Relaxed structures: Immm Nb3B4(101) on I4/mmm In(001)

4 cells of Nb3B4(101) on 9 of In(001), with [11-1] along [120]; the film is strained by +3.5% and +0.0% in the plane and −0.7% along its normal. The learned potential PET-MAD placed the film on the substrate, for up to three pairs of terminations. DFT then relaxed up to 6 Å on each side of the interface, with the rest of the substrate held and the rest of the film rigid, and the same atoms of each slab alone.

The interface (64 B, 45 In and 48 Nb atoms), relaxed in r2SCAN+rVV10:
157
Lattice="3.307 6.614 0 -13.228 3.307 0 0 0 35.84" pbc="T T F"
In -9.92 3.306 6.61
In -6.613 3.306 6.61
In -3.306 3.306 6.61
In 0.001 3.306 6.61
In -9.92 6.613 6.61
In -6.613 6.613 6.61
In -3.306 6.613 6.61
In 0.001 6.613 6.61
In -9.92 9.92 6.61
In -4.959 1.648 8.967
In -1.652 1.648 8.967
In -11.573 4.955 8.967
In -8.266 4.955 8.967
In -4.959 4.955 8.967
In -1.652 4.955 8.967
In 1.655 4.955 8.967
In -8.266 8.262 8.967
In -4.959 8.262 8.967
In 0 0 11.324
In -9.921 3.307 11.324
In -6.614 3.307 11.324
In -3.307 3.307 11.324
In 0 3.307 11.324
In -9.921 6.614 11.324
In -6.614 6.614 11.324
In -3.307 6.614 11.324
In 0 6.614 11.324
In -4.826 4.99 13.504
In -1.637 1.33 13.572
In -8.479 5.213 13.603
In -4.895 1.534 13.682
In 1.299 4.757 13.747
In -4.93 8.437 13.686
In -11.458 2.925 13.909
In -1.808 5.017 14.434
In -10.979 5.447 15.43
In -6.856 3.978 15.788
In -6.784 7.023 15.813
In -0.596 2.658 15.92
In -3.908 3.356 15.948
In -9.527 7.998 15.966
In -4.099 7.657 16.526
In 1.668 6.512 16.596
In -1.227 7.056 16.631
In -9.555 3.285 16.858
Nb 1.363 3.602 17.908
Nb -1.966 4.404 17.91
Nb -5.294 5.229 17.925
Nb -8.62 5.984 17.878
B -0.681 2.479 18.373
B -3.981 3.295 18.388
B -7.289 4.095 18.363
B -10.653 4.952 18.363
B -7.673 2.452 18.743
B -1.079 0.852 18.758
B -4.369 1.669 18.77
B -11.044 3.295 18.75
Nb -6.438 7.839 18.945
Nb 0.176 6.201 19.037
Nb -3.096 7.005 19.044
Nb -9.758 8.677 18.969
B -0.364 3.774 19.556
B -3.676 4.591 19.565
B -7.004 5.398 19.558
B -10.295 6.234 19.56
Nb -2.44 2.391 19.988
Nb -5.763 3.209 19.976
Nb -9.075 4.026 19.993
Nb -12.37 4.859 19.96
B 2.085 6.798 20.381
B -1.219 7.631 20.399
B -4.547 8.437 20.375
B -7.847 9.256 20.371
Nb 1.532 4.374 20.901
Nb -1.783 5.197 20.914
Nb -5.1 6.022 20.901
Nb -8.406 6.852 20.885
B -0.517 3.171 21.301
B -3.833 3.998 21.307
B -7.146 4.822 21.298
B -10.443 5.647 21.297
B -0.913 1.448 21.7
B -4.224 2.277 21.706
B -7.539 3.094 21.698
B -10.841 3.921 21.698
Nb 0.349 6.867 22.07
Nb -2.965 7.693 22.067
Nb -6.276 8.511 22.055
Nb -9.575 9.343 22.056
B -0.209 4.414 22.607
B -3.526 5.242 22.607
B -6.834 6.069 22.603
B -10.132 6.893 22.604
Nb 1.017 2.238 23.012
Nb -2.291 3.065 23.018
Nb -5.606 3.894 23.014
Nb -8.906 4.718 23.014
B -1.054 0.874 23.411
B -4.361 1.701 23.411
B -7.668 2.528 23.411
B -10.975 3.354 23.411
Nb 1.679 5.034 23.967
Nb -1.628 5.861 23.967
Nb -4.935 6.688 23.967
Nb -8.242 7.514 23.967
B -0.355 3.844 24.322
B -3.662 4.67 24.322
B -6.969 5.497 24.322
B -10.276 6.324 24.322
B -0.761 2.122 24.724
B -4.068 2.949 24.724
B -7.375 3.776 24.724
B -10.682 4.603 24.724
Nb -2.794 0.949 25.099
Nb -6.101 1.776 25.099
Nb -9.408 2.603 25.099
Nb -12.715 3.429 25.099
B -0.056 5.102 25.612
B -3.363 5.929 25.612
B -6.67 6.755 25.612
B -9.977 7.582 25.612
Nb 1.173 2.894 26.046
Nb -2.134 3.721 26.046
Nb -5.441 4.547 26.046
Nb -8.748 5.374 26.046
B -0.902 1.545 26.479
B -4.209 2.371 26.479
B -7.516 3.198 26.479
B -10.823 4.025 26.479
Nb 1.85 5.746 27.019
Nb -1.457 6.573 27.019
Nb -4.764 7.4 27.019
Nb -8.071 8.227 27.019
B -0.192 4.534 27.308
B -3.499 5.361 27.308
B -6.806 6.187 27.308
B -10.113 7.014 27.308
B -0.592 2.838 27.685
B -3.899 3.664 27.685
B -7.206 4.491 27.685
B -10.513 5.318 27.685
Nb -2.637 1.617 28.274
Nb -5.944 2.444 28.274
Nb -9.251 3.27 28.274
Nb -12.558 4.097 28.274
B 0.091 5.71 28.565
B -3.216 6.537 28.565
B -6.523 7.364 28.565
B -9.83 8.191 28.565
Nb 1.341 3.608 28.988
Nb -1.966 4.435 28.988
Nb -5.273 5.262 28.988
Nb -8.58 6.089 28.988
B -0.695 2.413 29.321
B -4.002 3.24 29.321
B -7.309 4.066 29.321
B -10.616 4.893 29.321

The strained slab of Immm Nb3B4(101) alone (64 B and 48 Nb atoms), relaxed in r2SCAN+rVV10:
112
Lattice="3.307 6.614 0 -13.228 3.307 0 0 0 25.6" pbc="T T F"
Nb 1.328 3.567 7.137
Nb -1.979 4.394 7.137
Nb -5.286 5.221 7.137
Nb -8.593 6.047 7.137
B -0.677 2.493 7.512
B -3.984 3.32 7.512
B -7.291 4.147 7.512
B -10.598 4.974 7.512
B -1.075 0.825 7.884
B -4.382 1.652 7.884
B -7.689 2.478 7.884
B -10.996 3.305 7.884
Nb 0.191 6.209 8.155
Nb -3.116 7.036 8.155
Nb -6.423 7.863 8.155
Nb -9.73 8.69 8.155
B -0.374 3.759 8.745
B -3.681 4.585 8.745
B -6.988 5.412 8.745
B -10.295 6.239 8.745
Nb -2.458 2.375 9.129
Nb -5.765 3.202 9.129
Nb -9.072 4.028 9.129
Nb -12.379 4.855 9.129
B 2.082 6.807 9.535
B -1.225 7.634 9.535
B -4.532 8.461 9.535
B -7.839 9.288 9.535
Nb 1.52 4.378 10.062
Nb -1.787 5.205 10.062
Nb -5.094 6.032 10.062
Nb -8.401 6.859 10.062
B -0.524 3.173 10.464
B -3.832 3.999 10.464
B -7.138 4.826 10.464
B -10.445 5.653 10.464
B -0.921 1.449 10.859
B -4.228 2.276 10.859
B -7.535 3.103 10.859
B -10.842 3.929 10.859
Nb 0.347 6.872 11.205
Nb -2.96 7.699 11.205
Nb -6.267 8.526 11.205
Nb -9.574 9.352 11.205
B -0.215 4.419 11.769
B -3.522 5.245 11.769
B -6.829 6.072 11.769
B -10.136 6.899 11.769
Nb 1.014 2.249 12.18
Nb -2.293 3.075 12.18
Nb -5.6 3.902 12.18
Nb -8.907 4.729 12.18
B -1.056 0.884 12.57
B -4.363 1.711 12.57
B -7.67 2.538 12.57
B -10.977 3.365 12.57
Nb 1.678 5.044 13.125
Nb -1.629 5.871 13.125
Nb -4.936 6.698 13.125
Nb -8.243 7.525 13.125
B -0.357 3.854 13.481
B -3.664 4.681 13.481
B -6.971 5.507 13.481
B -10.278 6.334 13.481
B -0.763 2.133 13.882
B -4.07 2.959 13.882
B -7.377 3.786 13.882
B -10.684 4.613 13.882
Nb -2.795 0.959 14.257
Nb -6.102 1.786 14.257
Nb -9.409 2.613 14.257
Nb -12.716 3.44 14.257
B -0.058 5.112 14.771
B -3.365 5.939 14.771
B -6.672 6.766 14.771
B -9.979 7.592 14.771
Nb 1.172 2.904 15.204
Nb -2.135 3.731 15.204
Nb -5.442 4.558 15.204
Nb -8.749 5.384 15.204
B -0.903 1.555 15.638
B -4.21 2.382 15.638
B -7.517 3.208 15.638
B -10.824 4.035 15.638
Nb 1.849 5.757 16.178
Nb -1.458 6.583 16.178
Nb -4.765 7.41 16.178
Nb -8.072 8.237 16.178
B -0.194 4.544 16.467
B -3.501 5.371 16.467
B -6.808 6.198 16.467
B -10.115 7.024 16.467
B -0.594 2.848 16.844
B -3.901 3.675 16.844
B -7.208 4.501 16.844
B -10.515 5.328 16.844
Nb -2.639 1.627 17.433
Nb -5.946 2.454 17.433
Nb -9.252 3.281 17.433
Nb -12.559 4.107 17.433
B 0.09 5.721 17.723
B -3.217 6.548 17.723
B -6.524 7.374 17.723
B -9.831 8.201 17.723
Nb 1.339 3.619 18.147
Nb -1.968 4.445 18.147
Nb -5.275 5.272 18.147
Nb -8.582 6.099 18.147
B -0.696 2.423 18.48
B -4.003 3.25 18.48
B -7.31 4.077 18.48
B -10.617 4.903 18.48

The interface (64 B, 45 In and 48 Nb atoms), relaxed in r2SCAN+rVV10:
157
Lattice="3.307 6.614 0 -13.228 3.307 0 0 0 35.84" pbc="T T F"
In -9.92 3.306 6.615
In -6.613 3.306 6.615
In -3.306 3.306 6.615
In 0.001 3.306 6.615
In -9.92 6.613 6.615
In -6.613 6.613 6.615
In -3.306 6.613 6.615
In 0.001 6.613 6.615
In -9.92 9.92 6.615
In -4.959 1.648 8.973
In -1.652 1.648 8.973
In -11.573 4.955 8.973
In -8.266 4.955 8.973
In -4.959 4.955 8.973
In -1.652 4.955 8.973
In 1.655 4.955 8.973
In -8.266 8.262 8.973
In -4.959 8.262 8.973
In 0 0 11.33
In -9.921 3.307 11.33
In -6.614 3.307 11.33
In -3.307 3.307 11.33
In 0 3.307 11.33
In -9.921 6.614 11.33
In -6.614 6.614 11.33
In -3.307 6.614 11.33
In 0 6.614 11.33
In -1.686 4.91 13.63
In -8.479 5.042 13.619
In -5.035 5.147 13.582
In 1.651 4.827 13.745
In -11.598 4.851 13.654
In -4.956 8.398 13.765
In -3.788 1.18 14.003
In -8.139 8.332 14.102
In -0.982 0.966 14.971
In -5.831 2.723 15.386
In -0.213 3.607 16.057
In -3.377 4.367 16.058
In -6.952 5.388 16.117
In -10.188 6.093 16.055
In -6.219 8.042 16.881
In -9.51 8.786 16.934
In 0.342 6.315 16.961
In -2.971 7.027 17.006
B -2.059 3.32 17.815
B -5.36 4.173 17.819
B -8.678 4.976 17.806
B -11.97 5.799 17.813
Nb -0.762 1.412 18.05
Nb -4.092 2.247 18.071
Nb -7.389 3.071 18.065
Nb -10.694 3.897 18.083
B 1.976 5.563 18.745
B -7.937 8.044 18.749
B -1.334 6.392 18.756
B -4.649 7.23 18.753
Nb -0.105 4.178 19.032
Nb -3.424 4.997 19.045
Nb -6.706 5.841 19.03
Nb -10.022 6.665 19.029
B -2.202 2.774 19.445
B -8.812 4.442 19.446
B -12.12 5.264 19.45
B -5.513 3.598 19.452
Nb 0.565 6.996 19.985
Nb -2.746 7.821 19.987
Nb -6.052 8.652 19.98
Nb -9.353 9.477 19.977
B 1.823 4.966 20.371
B -1.486 5.789 20.378
B -4.792 6.619 20.377
B -8.097 7.447 20.376
B 1.433 3.25 20.743
B -1.878 4.072 20.745
B -5.186 4.901 20.745
B -8.488 5.732 20.743
Nb -0.612 2.053 21.114
Nb -3.924 2.877 21.115
Nb -7.23 3.708 21.114
Nb -10.535 4.539 21.114
B 2.127 6.214 21.689
B -1.182 7.036 21.692
B -4.49 7.866 21.692
B -7.796 8.692 21.691
Nb 0.058 4.862 22.079
Nb -3.253 5.689 22.081
Nb -6.555 6.516 22.078
Nb -9.864 7.347 22.081
B 1.286 2.675 22.477
B -2.021 3.502 22.475
B -5.329 4.33 22.477
B -8.635 5.158 22.476
Nb -2.586 1.055 23.032
Nb -5.894 1.883 23.033
Nb -9.2 2.71 23.032
Nb -12.505 3.538 23.031
B 1.988 5.637 23.397
B -1.319 6.464 23.397
B -4.627 7.291 23.397
B -7.934 8.118 23.397
B 1.584 3.918 23.789
B -1.723 4.745 23.789
B -5.03 5.572 23.789
B -8.337 6.399 23.789
Nb -0.451 2.726 24.155
Nb -3.758 3.552 24.155
Nb -7.065 4.379 24.155
Nb -10.372 5.206 24.155
B -1.025 0.263 24.705
B -4.332 1.09 24.705
B -7.639 1.917 24.705
B -10.946 2.744 24.705
Nb 0.212 5.521 25.113
Nb -3.095 6.348 25.113
Nb -6.402 7.174 25.113
Nb -9.709 8.001 25.113
B 1.447 3.349 25.505
B -1.86 4.176 25.505
B -5.167 5.002 25.505
B -8.474 5.829 25.505
Nb -2.43 1.717 26.074
Nb -5.737 2.544 26.074
Nb -9.044 3.37 26.074
Nb -12.351 4.197 26.074
B 2.145 6.305 26.436
B -1.162 7.132 26.436
B -4.469 7.959 26.436
B -7.776 8.785 26.436
B 1.746 4.601 26.821
B -1.561 5.428 26.821
B -4.868 6.254 26.821
B -8.175 7.081 26.821
Nb -0.288 3.407 27.248
Nb -3.595 4.234 27.248
Nb -6.902 5.061 27.248
Nb -10.209 5.887 27.248
B -0.855 0.979 27.69
B -4.162 1.806 27.69
B -7.469 2.633 27.69
B -10.776 3.459 27.69
Nb 0.361 6.191 28.193
Nb -2.946 7.017 28.193
Nb -6.253 7.844 28.193
Nb -9.559 8.671 28.193
B 1.605 4.002 28.447
B -1.702 4.829 28.447
B -5.009 5.655 28.447
B -8.316 6.482 28.447
Nb -2.288 2.297 29.091
Nb -5.596 3.124 29.091
Nb -8.902 3.951 29.091
Nb -12.21 4.777 29.091
B -0.975 0.484 29.317
B -4.282 1.31 29.317
B -7.589 2.137 29.317
B -10.896 2.964 29.317

The strained slab of Immm Nb3B4(101) alone (64 B and 48 Nb atoms), relaxed in r2SCAN+rVV10:
112
Lattice="3.307 6.614 0 -13.228 3.307 0 0 0 25.6" pbc="T T F"
B 1.23 2.464 7.056
B -2.077 3.291 7.056
B -5.384 4.118 7.056
B -8.691 4.944 7.056
Nb -0.762 1.474 7.333
Nb -4.069 2.301 7.333
Nb -7.376 3.127 7.333
Nb -10.683 3.954 7.333
B 1.982 5.615 7.95
B -1.325 6.442 7.95
B -4.632 7.269 7.95
B -7.939 8.095 7.95
Nb -0.102 4.21 8.217
Nb -3.409 5.037 8.217
Nb -6.716 5.864 8.217
Nb -10.023 6.69 8.217
B -2.196 2.812 8.697
B -5.503 3.639 8.697
B -8.81 4.465 8.697
B -12.117 5.292 8.697
Nb 0.557 7.002 9.159
Nb -2.75 7.829 9.159
Nb -6.057 8.656 9.159
Nb -9.364 9.482 9.159
B 1.825 4.988 9.559
B -1.482 5.815 9.559
B -4.789 6.642 9.559
B -8.096 7.469 9.559
B 1.43 3.28 9.947
B -1.877 4.107 9.947
B -5.184 4.934 9.947
B -8.491 5.76 9.947
Nb -0.615 2.074 10.324
Nb -3.922 2.9 10.324
Nb -7.229 3.727 10.324
Nb -10.536 4.554 10.324
B 2.123 6.232 10.893
B -1.184 7.059 10.893
B -4.491 7.886 10.893
B -7.798 8.712 10.893
Nb 0.057 4.88 11.275
Nb -3.25 5.707 11.275
Nb -6.557 6.534 11.275
Nb -9.864 7.361 11.275
B 1.29 2.705 11.684
B -2.018 3.532 11.684
B -5.324 4.359 11.684
B -8.632 5.185 11.684
Nb -2.592 1.067 12.245
Nb -5.899 1.894 12.245
Nb -9.206 2.721 12.245
Nb -12.513 3.548 12.245
B 1.988 5.654 12.602
B -1.319 6.481 12.602
B -4.626 7.308 12.602
B -7.933 8.134 12.602
B 1.584 3.935 12.994
B -1.723 4.762 12.994
B -5.03 5.588 12.994
B -8.337 6.415 12.994
Nb -0.451 2.742 13.36
Nb -3.758 3.569 13.36
Nb -7.065 4.396 13.36
Nb -10.372 5.223 13.36
B -1.024 0.28 13.91
B -4.331 1.107 13.91
B -7.638 1.933 13.91
B -10.945 2.76 13.91
Nb 0.212 5.537 14.318
Nb -3.095 6.364 14.318
Nb -6.402 7.191 14.318
Nb -9.709 8.018 14.318
B 1.448 3.365 14.71
B -1.859 4.192 14.71
B -5.166 5.019 14.71
B -8.473 5.846 14.71
Nb -2.43 1.733 15.279
Nb -5.737 2.56 15.279
Nb -9.044 3.387 15.279
Nb -12.351 4.214 15.279
B 2.145 6.322 15.641
B -1.162 7.149 15.641
B -4.469 7.975 15.641
B -7.776 8.802 15.641
B 1.746 4.617 16.026
B -1.561 5.444 16.026
B -4.868 6.271 16.026
B -8.175 7.098 16.026
Nb -0.288 3.424 16.453
Nb -3.595 4.25 16.453
Nb -6.902 5.077 16.453
Nb -10.209 5.904 16.453
B -0.854 0.996 16.895
B -4.161 1.823 16.895
B -7.468 2.649 16.895
B -10.775 3.476 16.895
Nb 0.362 6.207 17.398
Nb -2.945 7.034 17.398
Nb -6.252 7.861 17.398
Nb -9.559 8.688 17.398
B 1.606 4.019 17.651
B -1.701 4.845 17.651
B -5.008 5.672 17.651
B -8.315 6.499 17.651
Nb -2.288 2.314 18.296
Nb -5.595 3.141 18.296
Nb -8.902 3.967 18.296
Nb -12.209 4.794 18.296
B -0.975 0.5 18.522
B -4.282 1.327 18.522
B -7.589 2.154 18.522
B -10.896 2.98 18.522

The interface (64 B, 45 In and 48 Nb atoms), relaxed in r2SCAN+rVV10:
157
Lattice="3.307 6.614 0 -13.228 3.307 0 0 0 35.84" pbc="T T F"
In -9.92 3.306 6.66
In -6.613 3.306 6.66
In -3.306 3.306 6.66
In 0.001 3.306 6.66
In -9.92 6.613 6.66
In -6.613 6.613 6.66
In -3.306 6.613 6.66
In 0.001 6.613 6.66
In -9.92 9.92 6.66
In -4.959 1.648 9.018
In -1.652 1.648 9.018
In -11.573 4.955 9.018
In -8.266 4.955 9.018
In -4.959 4.955 9.018
In -1.652 4.955 9.018
In 1.655 4.955 9.018
In -8.266 8.262 9.018
In -4.959 8.262 9.018
In 0 0 11.375
In -9.921 3.307 11.375
In -6.614 3.307 11.375
In -3.307 3.307 11.375
In 0 3.307 11.375
In -9.921 6.614 11.375
In -6.614 6.614 11.375
In -3.307 6.614 11.375
In 0 6.614 11.375
In -4.827 8.139 13.542
In -8.341 8.145 13.637
In -8.475 4.77 13.654
In 1.669 4.793 13.689
In -1.425 1.628 13.793
In -4.71 2.033 13.783
In -11.485 4.921 14.155
In -3.767 4.923 14.526
In -0.952 4.43 15.029
In -6.399 5.955 15.292
In 0.118 7.009 15.972
In -3.178 7.739 15.998
In -6.523 8.854 16.014
In -9.841 9.424 15.955
In -4.28 3.271 17.045
In -10.869 5.035 17.032
In -0.944 2.393 17.112
In -7.584 4.036 17.116
B 1.71 6.315 17.826
B -1.606 7.15 17.833
B -4.891 7.967 17.842
B -8.227 8.806 17.832
Nb -0.336 5.112 18.198
Nb -3.636 5.928 18.216
Nb -6.915 6.766 18.201
Nb -10.24 7.61 18.233
B 0.911 2.966 18.625
B -2.41 3.79 18.624
B -5.693 4.614 18.637
B -9.019 5.457 18.613
Nb -2.996 1.292 19.025
Nb -6.289 2.117 19.041
Nb -9.611 2.945 19.03
Nb -12.897 3.771 19.037
B 1.588 5.875 19.489
B -1.715 6.69 19.492
B -5.012 7.521 19.5
B -8.319 8.345 19.493
B 1.19 4.167 19.88
B -2.11 4.988 19.883
B -5.418 5.819 19.888
B -8.721 6.643 19.879
Nb -0.858 2.949 20.211
Nb -4.157 3.773 20.221
Nb -7.466 4.603 20.207
Nb -10.774 5.425 20.212
B -1.409 0.522 20.752
B -4.714 1.345 20.757
B -8.022 2.174 20.758
B -11.327 3.003 20.756
Nb -0.177 5.775 21.182
Nb -3.482 6.597 21.187
Nb -6.791 7.429 21.185
Nb -10.1 8.254 21.171
B 1.051 3.598 21.595
B -2.252 4.422 21.598
B -5.564 5.25 21.599
B -8.869 6.076 21.596
Nb 0.49 1.125 22.13
Nb -2.816 1.952 22.13
Nb -6.125 2.778 22.13
Nb -9.431 3.607 22.128
B 1.753 6.552 22.496
B -1.554 7.378 22.498
B -4.861 8.206 22.498
B -8.168 9.033 22.496
B 1.362 4.831 22.893
B -1.944 5.657 22.895
B -5.252 6.484 22.895
B -8.56 7.312 22.893
Nb -0.684 3.635 23.258
Nb -3.991 4.461 23.258
Nb -7.298 5.288 23.258
Nb -10.605 6.115 23.258
B -1.258 1.182 23.814
B -4.565 2.008 23.814
B -7.872 2.835 23.814
B -11.179 3.662 23.814
Nb -0.021 6.433 24.211
Nb -3.328 7.26 24.211
Nb -6.635 8.086 24.211
Nb -9.942 8.913 24.211
B 1.212 4.25 24.615
B -2.095 5.077 24.615
B -5.402 5.903 24.615
B -8.709 6.73 24.615
Nb 0.643 1.795 25.173
Nb -2.664 2.622 25.173
Nb -5.971 3.449 25.173
Nb -9.278 4.276 25.173
B -1.393 0.61 25.521
B -4.7 1.436 25.521
B -8.007 2.263 25.521
B -11.314 3.09 25.521
B 1.508 5.499 25.909
B -1.799 6.325 25.909
B -5.106 7.152 25.909
B -8.413 7.979 25.909
Nb -0.53 4.302 26.336
Nb -3.837 5.128 26.336
Nb -7.144 5.955 26.336
Nb -10.451 6.782 26.336
B -1.09 1.879 26.844
B -4.397 2.705 26.844
B -7.704 3.532 26.844
B -11.011 4.359 26.844
Nb 0.144 7.135 27.256
Nb -3.163 7.961 27.256
Nb -6.47 8.788 27.256
Nb -9.777 9.615 27.256
B 1.371 4.925 27.635
B -1.936 5.752 27.635
B -5.243 6.579 27.635
B -8.55 7.406 27.635
Nb 0.8 2.466 28.245
Nb -2.507 3.292 28.245
Nb -5.814 4.119 28.245
Nb -9.121 4.946 28.245
B -1.237 1.245 28.493
B -4.544 2.071 28.493
B -7.851 2.898 28.493
B -11.158 3.725 28.493
B 1.672 6.19 28.862
B -1.635 7.017 28.862
B -4.942 7.844 28.862
B -8.249 8.67 28.862
Nb -0.332 5.138 29.262
Nb -3.639 5.964 29.262
Nb -6.946 6.791 29.262
Nb -10.253 7.618 29.262

The strained slab of Immm Nb3B4(101) alone (64 B and 48 Nb atoms), relaxed in r2SCAN+rVV10:
112
Lattice="3.307 6.614 0 -13.228 3.307 0 0 0 25.6" pbc="T T F"
B 1.699 6.303 7.112
B -1.608 7.129 7.112
B -4.915 7.956 7.112
B -8.222 8.783 7.112
Nb -0.354 5.092 7.467
Nb -3.66 5.919 7.467
Nb -6.968 6.746 7.467
Nb -10.274 7.572 7.467
B 0.906 2.98 7.862
B -2.401 3.807 7.862
B -5.708 4.634 7.862
B -9.015 5.461 7.862
Nb -2.978 1.3 8.159
Nb -6.285 2.127 8.159
Nb -9.592 2.954 8.159
Nb -12.899 3.781 8.159
B 1.59 5.868 8.748
B -1.717 6.694 8.749
B -5.024 7.521 8.749
B -8.331 8.348 8.749
B 1.186 4.168 9.123
B -2.121 4.994 9.123
B -5.428 5.821 9.123
B -8.735 6.648 9.123
Nb -0.855 2.949 9.423
Nb -4.162 3.776 9.423
Nb -7.469 4.602 9.423
Nb -10.776 5.429 9.423
B -1.406 0.541 9.954
B -4.713 1.368 9.954
B -8.02 2.195 9.954
B -11.327 3.022 9.954
Nb -0.178 5.785 10.403
Nb -3.485 6.612 10.404
Nb -6.792 7.439 10.404
Nb -10.099 8.265 10.403
B 1.049 3.593 10.821
B -2.258 4.42 10.821
B -5.565 5.247 10.821
B -8.872 6.073 10.821
Nb 0.485 1.132 11.337
Nb -2.822 1.959 11.337
Nb -6.129 2.785 11.337
Nb -9.436 3.612 11.337
B 1.754 6.566 11.717
B -1.553 7.393 11.717
B -4.86 8.22 11.717
B -8.167 9.046 11.717
B 1.359 4.844 12.121
B -1.948 5.671 12.121
B -5.255 6.497 12.121
B -8.562 7.324 12.121
Nb -0.684 3.651 12.477
Nb -3.991 4.477 12.477
Nb -7.298 5.304 12.477
Nb -10.605 6.131 12.477
B -1.257 1.198 13.033
B -4.564 2.024 13.033
B -7.872 2.851 13.033
B -11.178 3.678 13.033
Nb -0.02 6.449 13.43
Nb -3.327 7.276 13.43
Nb -6.635 8.102 13.43
Nb -9.941 8.929 13.43
B 1.212 4.266 13.834
B -2.095 5.092 13.834
B -5.402 5.919 13.834
B -8.709 6.746 13.834
Nb 0.644 1.811 14.392
Nb -2.663 2.638 14.392
Nb -5.97 3.465 14.392
Nb -9.277 4.292 14.392
B -1.392 0.625 14.74
B -4.699 1.452 14.74
B -8.006 2.279 14.74
B -11.313 3.106 14.74
B 1.509 5.515 15.129
B -1.798 6.341 15.129
B -5.105 7.168 15.129
B -8.412 7.995 15.129
Nb -0.529 4.318 15.555
Nb -3.837 5.144 15.555
Nb -7.144 5.971 15.555
Nb -10.45 6.798 15.555
B -1.089 1.895 16.063
B -4.396 2.721 16.063
B -7.704 3.548 16.063
B -11.011 4.375 16.063
Nb 0.145 7.15 16.476
Nb -3.162 7.977 16.476
Nb -6.469 8.804 16.476
Nb -9.776 9.631 16.476
B 1.371 4.941 16.855
B -1.936 5.768 16.855
B -5.243 6.595 16.855
B -8.55 7.422 16.855
Nb 0.8 2.482 17.465
Nb -2.507 3.308 17.465
Nb -5.814 4.135 17.465
Nb -9.121 4.962 17.465
B -1.236 1.261 17.712
B -4.543 2.087 17.712
B -7.85 2.914 17.712
B -11.157 3.741 17.712
B 1.672 6.206 18.082
B -1.635 7.033 18.082
B -4.942 7.86 18.082
B -8.249 8.686 18.082
Nb -0.332 5.154 18.481
Nb -3.639 5.98 18.481
Nb -6.946 6.807 18.481
Nb -10.253 7.634 18.481
